Relaxed surfaces of NbTe2 (C2/m)

Miller indices refer to the conventional cell with roughly a = 19.4 Å, b = 3.7 Å, c = 9.6 Å, beta = 133.4°. A slab's termination, or an adsorbate's site, needn't be the most stable one. Unless it was free, the lattice is the bulk crystal's, which may come from another functional.

A (001) slab (6 Nb and 12 Te atoms), relaxed in RPBE:
18
Lattice="3.6927 0 0 1.8463 9.7798 0 0 0 25.7418" pbc="T T F"
Te 1.847 7.517 6.163
Te 1.847 0.82 6.259
Te 3.693 4.184 6.845
Nb 3.693 6.834 8.133
Nb 1.847 9.588 8.228
Nb 1.847 2.563 8.321
Te 1.847 5.211 9.605
Te 3.693 8.576 10.194
Te 3.693 1.879 10.288
Te 3.692 4.833 15.453
Te 1.846 7.916 15.548
Te 1.846 1.501 16.137
Nb 1.846 4.149 17.421
Nb 3.692 6.904 17.514
Nb 1.846 9.658 17.609
Te 3.692 2.529 18.897
Te 1.846 5.892 19.482
Te 3.692 8.975 19.579

A (001) slab with H added as an adsorbate (1 H, 12 Nb and 24 Te atoms), relaxed in RPBE with the first 18 atoms held:
37
Lattice="7.3853 0 0 1.8463 9.7798 0 0 0 25.7418" pbc="T T F"
Te 1.847 7.517 4.913
Te 5.539 7.517 4.913
Te 1.847 0.82 5.009
Te 5.539 0.82 5.009
Te 3.693 4.184 5.595
Te 7.386 4.184 5.595
Nb 3.693 6.834 6.883
Nb 7.386 6.834 6.883
Nb 1.847 9.588 6.978
Nb 5.539 9.588 6.978
Nb 1.847 2.563 7.071
Nb 5.54 2.563 7.071
Te 1.847 5.211 8.355
Te 5.539 5.211 8.355
Te 3.693 8.576 8.944
Te 7.386 8.576 8.944
Te 3.693 1.879 9.038
Te 7.386 1.879 9.038
Te 5.523 7.932 14.392
Te 1.829 1.213 14.524
Te 5.519 1.244 14.542
Te 1.828 7.922 14.457
Te 3.665 4.588 15.019
Te 7.38 4.595 15.018
Nb 3.732 7.225 16.376
Nb 7.315 7.233 16.376
Nb 3.671 0.187 16.496
Nb 7.372 0.234 16.49
Nb 1.821 2.95 16.584
Nb 5.527 3.024 16.584
Te 1.828 5.601 17.792
Te 5.523 5.629 17.976
Te 3.682 2.28 18.529
Te 7.359 2.283 18.545
Te 3.674 8.945 18.454
Te 7.368 8.953 18.452
H 1.826 5.891 19.475

A (001) slab with H added as an adsorbate (1 H, 12 Nb and 24 Te atoms), relaxed in RPBE with the first 18 atoms held:
37
Lattice="7.3853 0 0 1.8463 9.7798 0 0 0 25.7418" pbc="T T F"
Te 1.847 7.517 4.913
Te 5.539 7.517 4.913
Te 1.847 0.82 5.009
Te 5.539 0.82 5.009
Te 3.693 4.184 5.595
Te 7.386 4.184 5.595
Nb 3.693 6.834 6.883
Nb 7.386 6.834 6.883
Nb 1.847 9.588 6.978
Nb 5.539 9.588 6.978
Nb 1.847 2.563 7.071
Nb 5.54 2.563 7.071
Te 1.847 5.211 8.355
Te 5.539 5.211 8.355
Te 3.693 8.576 8.944
Te 7.386 8.576 8.944
Te 3.693 1.879 9.038
Te 7.386 1.879 9.038
Te 1.896 1.715 14.617
Te 1.92 8.33 14.709
Te 5.575 8.337 14.724
Te 5.589 1.573 14.884
Te 3.755 5.012 15.309
Te 7.42 4.978 15.314
Nb 3.736 7.627 16.706
Nb 7.45 7.602 16.665
Nb 0.332 0.624 16.758
Nb 3.465 0.634 16.762
Nb 1.901 3.427 16.801
Nb 5.581 3.378 16.835
H 1.896 1.545 17.296
Te 5.596 6.015 18.138
Te 1.893 6.01 18.206
Te 7.437 9.449 18.575
Te 3.744 2.72 18.82
Te 7.43 2.714 18.811
Te 3.747 9.267 18.883

A (001) slab (12 Nb and 24 Te atoms), relaxed in RPBE with the first 18 atoms held:
36
Lattice="7.3853 0 0 1.8463 9.7798 0 0 0 25.7418" pbc="T T F"
Te 1.847 7.517 4.913
Te 5.539 7.517 4.913
Te 1.847 0.82 5.009
Te 5.539 0.82 5.009
Te 3.693 4.184 5.595
Te 7.386 4.184 5.595
Nb 3.693 6.834 6.883
Nb 7.386 6.834 6.883
Nb 1.847 9.588 6.978
Nb 5.539 9.588 6.978
Nb 1.847 2.563 7.071
Nb 5.54 2.563 7.071
Te 1.847 5.211 8.355
Te 5.539 5.211 8.355
Te 3.693 8.576 8.944
Te 7.386 8.576 8.944
Te 3.693 1.879 9.038
Te 7.386 1.879 9.038
Te 1.831 7.899 14.416
Te 5.523 7.901 14.413
Te 1.832 1.207 14.503
Te 5.523 1.208 14.506
Te 3.679 4.571 15.07
Te 7.371 4.572 15.072
Nb 3.679 7.21 16.384
Nb 7.368 7.212 16.383
Nb 3.676 0.195 16.473
Nb 7.371 0.195 16.468
Nb 1.831 2.959 16.558
Nb 5.526 2.961 16.559
Te 1.83 5.6 17.865
Te 5.523 5.598 17.872
Te 3.677 8.964 18.438
Te 7.371 8.964 18.437
Te 3.678 2.272 18.526
Te 7.371 2.269 18.527

A (001) slab with Cl added as an adsorbate (1 Cl, 12 Nb and 24 Te atoms), relaxed in RPBE with the first 18 atoms held:
37
Lattice="7.3853 0 0 1.8463 9.7798 0 0 0 25.7418" pbc="T T F"
Te 1.847 7.517 4.913
Te 5.539 7.517 4.913
Te 1.847 0.82 5.009
Te 5.539 0.82 5.009
Te 3.693 4.184 5.595
Te 7.386 4.184 5.595
Nb 3.693 6.834 6.883
Nb 7.386 6.834 6.883
Nb 1.847 9.588 6.978
Nb 5.539 9.588 6.978
Nb 1.847 2.563 7.071
Nb 5.54 2.563 7.071
Te 1.847 5.211 8.355
Te 5.539 5.211 8.355
Te 3.693 8.576 8.944
Te 7.386 8.576 8.944
Te 3.693 1.879 9.038
Te 7.386 1.879 9.038
Te 7.758 4.21 14.313
Te 4.062 4.212 14.372
Te 5.907 7.271 14.442
Te 2.217 7.323 14.465
Te 2.239 0.873 14.998
Te 5.889 0.865 14.992
Nb 2.17 3.52 16.3
Nb 5.96 3.509 16.299
Nb 4.062 6.286 16.409
Nb 7.758 6.253 16.408
Nb 5.904 8.977 16.523
Nb 2.22 9.074 16.534
Te 4.063 1.855 17.65
Te 0.373 1.912 17.896
Te 2.212 5.238 18.374
Te 5.914 5.231 18.37
Te 4.057 8.321 18.484
Te 7.761 8.321 18.474
Cl 4.067 2.12 20.133

A (001) slab (12 Nb and 24 Te atoms), relaxed in RPBE with the first 18 atoms held:
36
Lattice="7.3853 0 0 1.8463 9.7798 0 0 0 25.7418" pbc="T T F"
Te 1.847 7.517 4.913
Te 5.539 7.517 4.913
Te 1.847 0.82 5.009
Te 5.539 0.82 5.009
Te 3.693 4.184 5.595
Te 7.386 4.184 5.595
Nb 3.693 6.834 6.883
Nb 7.386 6.834 6.883
Nb 1.847 9.588 6.978
Nb 5.539 9.588 6.978
Nb 1.847 2.563 7.071
Nb 5.54 2.563 7.071
Te 1.847 5.211 8.355
Te 5.539 5.211 8.355
Te 3.693 8.576 8.944
Te 7.386 8.576 8.944
Te 3.693 1.879 9.038
Te 7.386 1.879 9.038
Te 4.079 4.179 14.185
Te 7.771 4.179 14.185
Te 2.233 7.265 14.27
Te 5.925 7.267 14.271
Te 2.234 0.854 14.836
Te 5.927 0.854 14.836
Nb 2.232 3.492 16.154
Nb 5.925 3.492 16.154
Nb 4.079 6.257 16.238
Nb 7.772 6.257 16.237
Nb 2.234 9.022 16.321
Nb 5.926 9.024 16.322
Te 0.385 1.882 17.641
Te 4.078 1.882 17.642
Te 2.233 5.248 18.206
Te 5.926 5.248 18.206
Te 4.08 8.336 18.291
Te 7.773 8.336 18.29
